Relaxed structures from a DFT study of S on Si's site in Si (Fd-3m)

They can include metastable forms, forms that only their symmetry keeps from distorting, and reference structures, such as a clean host or a free molecule. Many lattices were held, and may come from another functional. Learned potentials proposed many of the starting structures, and made any amorphous part.

A supercell with the defect (1 S and 215 Si atoms, charge +2), relaxed in r2SCAN:
216
Lattice="16.3327 0 0 0 0 16.3327 0 -16.3327 0" pbc="T T T"
Si 0.682 -15.65 0.686
Si 6.121 -15.652 0.677
Si 11.567 -15.653 0.683
Si 3.404 -12.928 0.681
Si 8.846 -12.93 0.682
Si 14.291 -12.929 0.683
Si 0.681 -10.211 0.676
Si 6.125 -10.208 0.681
Si 11.568 -10.207 0.682
Si 3.403 -7.487 0.682
Si 8.846 -7.487 0.682
Si 14.289 -7.484 0.678
Si 0.68 -4.766 0.683
Si 6.126 -4.765 0.682
Si 11.566 -4.767 0.683
Si 3.404 -2.042 0.683
Si 8.849 -2.044 0.678
Si 14.288 -2.044 0.687
Si 4.766 -14.29 2.039
Si 10.207 -14.29 2.042
Si 15.653 -14.288 2.041
Si 2.043 -11.566 2.039
Si 7.487 -11.567 2.041
Si 12.93 -11.567 2.042
Si 4.765 -8.846 2.041
Si 10.207 -8.847 2.041
Si 15.654 -8.847 2.041
Si 2.043 -6.126 2.042
Si 7.486 -6.125 2.041
Si 12.93 -6.126 2.041
Si 4.765 -3.403 2.042
Si 10.207 -3.403 2.041
Si 15.652 -3.405 2.042
Si 2.045 -0.68 2.041
Si 7.486 -0.679 2.041
Si 12.928 -0.68 2.042
Si 3.405 -15.652 3.399
Si 8.851 -15.652 3.406
Si 14.289 -15.65 3.397
Si 0.681 -12.928 3.399
Si 6.127 -12.929 3.401
Si 11.567 -12.929 3.402
Si 3.404 -10.206 3.401
Si 8.846 -10.208 3.402
Si 14.29 -10.212 3.406
Si 0.681 -7.482 3.406
Si 6.125 -7.486 3.402
Si 11.568 -7.488 3.402
Si 3.404 -4.765 3.402
Si 8.845 -4.765 3.402
Si 14.291 -4.766 3.401
Si 0.683 -2.043 3.397
Si 6.121 -2.043 3.406
Si 11.567 -2.042 3.401
Si 15.653 -0.68 4.75
Si 2.051 -14.281 4.753
Si 7.488 -14.29 4.761
Si 12.932 -14.292 4.759
Si 4.768 -11.565 4.759
Si 10.208 -11.568 4.762
Si 15.658 -11.574 4.769
Si 2.043 -8.845 4.761
Si 7.487 -8.846 4.762
Si 12.93 -8.847 4.762
Si 4.765 -6.125 4.762
Si 10.205 -6.127 4.761
Si 15.649 -6.119 4.769
Si 2.041 -3.401 4.759
Si 7.486 -3.403 4.762
Si 12.923 -3.41 4.755
Si 4.759 -0.675 4.769
Si 10.214 -0.684 4.769
Si 6.128 -15.652 6.122
Si 0.683 -15.65 6.1
Si 11.575 -15.641 6.13
Si 3.407 -12.925 6.12
Si 8.847 -12.928 6.123
Si 14.28 -12.936 6.13
Si 0.681 -10.205 6.122
Si 6.127 -10.206 6.124
Si 11.568 -10.207 6.123
Si 3.404 -7.486 6.123
Si 8.846 -7.487 6.124
Si 14.291 -7.488 6.123
Si 0.691 -4.757 6.131
Si 6.126 -4.765 6.123
Si 11.565 -4.767 6.122
Si 3.397 -2.053 6.13
Si 8.845 -2.042 6.123
Si 14.29 -2.043 6.103
Si 4.774 -14.281 7.476
Si 10.205 -14.292 7.487
Si 15.69 -14.287 7.481
Si 2.051 -11.559 7.476
Si 7.488 -11.566 7.484
Si 12.932 -11.564 7.487
Si 4.766 -8.845 7.484
Si 10.207 -8.847 7.485
Si 15.653 -8.846 7.483
Si 2.041 -6.128 7.487
Si 7.485 -6.126 7.485
Si 12.922 -6.133 7.478
Si 4.768 -3.401 7.487
Si 10.2 -3.41 7.478
Si 15.618 -3.405 7.484
Si 7.487 -0.68 7.483
Si 12.928 -0.715 7.483
Si 2.046 -0.643 7.482
Si 8.842 -15.65 8.845
Si 3.427 -15.65 8.844
Si 14.252 -15.609 8.804
Si 0.683 -12.905 8.844
Si 6.128 -12.928 8.847
Si 11.575 -12.936 8.836
Si 3.405 -10.205 8.847
Si 8.851 -10.211 8.846
Si 14.289 -10.202 8.845
Si 0.682 -7.491 8.845
Si 6.121 -7.482 8.846
Si 11.567 -7.489 8.847
Si 3.397 -4.757 8.836
Si 8.844 -4.766 8.847
Si 14.29 -4.786 8.847
Si 0.723 -2.08 8.805
Si 6.131 -2.043 8.845
Si 11.546 -2.043 8.847
Si 2.046 -14.287 10.17
Si 7.487 -14.288 10.207
Si 12.928 -14.288 10.242
Si 4.759 -11.574 10.203
Si 10.214 -11.575 10.211
Si 15.653 -11.555 10.207
Si 2.045 -8.846 10.207
Si 7.486 -8.847 10.207
Si 12.928 -8.847 10.208
Si 4.758 -6.119 10.211
Si 10.213 -6.12 10.204
Si 15.652 -6.139 10.208
Si 2.044 -3.405 10.242
Si 7.486 -3.405 10.208
Si 12.927 -3.406 10.174
Si 4.778 -0.68 10.207
Si 10.194 -0.681 10.208
S 15.649 -0.684 10.211
Si 6.131 -15.65 11.571
Si 11.546 -15.652 11.57
Si 0.723 -15.61 11.608
Si 3.397 -12.936 11.58
Si 8.845 -12.929 11.569
Si 14.29 -12.908 11.57
Si 0.682 -10.202 11.571
Si 6.121 -10.212 11.571
Si 11.567 -10.206 11.569
Si 3.404 -7.488 11.569
Si 8.849 -7.484 11.571
Si 14.288 -7.492 11.572
Si 0.681 -4.787 11.571
Si 6.127 -4.766 11.569
Si 11.573 -4.76 11.582
Si 14.248 -2.085 11.612
Si 3.425 -2.043 11.57
Si 8.84 -2.044 11.572
Si 4.768 -14.292 12.928
Si 10.2 -14.283 12.938
Si 15.618 -14.289 12.932
Si 2.041 -11.565 12.928
Si 7.486 -11.567 12.93
Si 12.923 -11.561 12.938
Si 4.765 -8.847 12.93
Si 10.207 -8.847 12.93
Si 15.652 -8.847 12.932
Si 2.05 -6.133 12.938
Si 7.486 -6.126 12.93
Si 12.93 -6.13 12.93
Si 4.772 -3.41 12.937
Si 10.203 -3.402 12.93
Si 15.686 -3.406 12.934
Si 2.044 -0.715 12.932
Si 7.486 -0.68 12.933
Si 12.927 -0.647 12.934
Si 8.844 -15.653 14.293
Si 14.29 -15.652 14.314
Si 3.397 -15.641 14.285
Si 0.692 -12.936 14.285
Si 6.126 -12.929 14.293
Si 11.565 -12.927 14.295
Si 3.404 -10.207 14.293
Si 8.845 -10.207 14.292
Si 14.291 -10.206 14.293
Si 0.68 -7.489 14.293
Si 6.125 -7.488 14.292
Si 11.566 -7.488 14.294
Si 3.406 -4.767 14.295
Si 8.845 -4.767 14.294
Si 14.278 -4.76 14.287
Si 11.573 -2.054 14.287
Si 0.681 -2.043 14.314
Si 6.126 -2.042 14.293
Si 15.649 -11.575 15.646
Si 15.656 -6.12 15.647
Si 4.758 -0.684 15.646
Si 10.213 -0.676 15.647
Si 2.041 -14.292 15.655
Si 7.485 -14.29 15.653
Si 12.922 -14.283 15.66
Si 4.765 -11.568 15.652
Si 10.205 -11.566 15.655
Si 2.043 -8.847 15.653
Si 7.486 -8.847 15.653
Si 12.93 -8.847 15.653
Si 4.767 -6.127 15.655
Si 10.207 -6.126 15.653
Si 2.05 -3.41 15.66
Si 7.486 -3.403 15.654
Si 12.93 -3.402 15.657
Si 15.652 -0.681 15.666
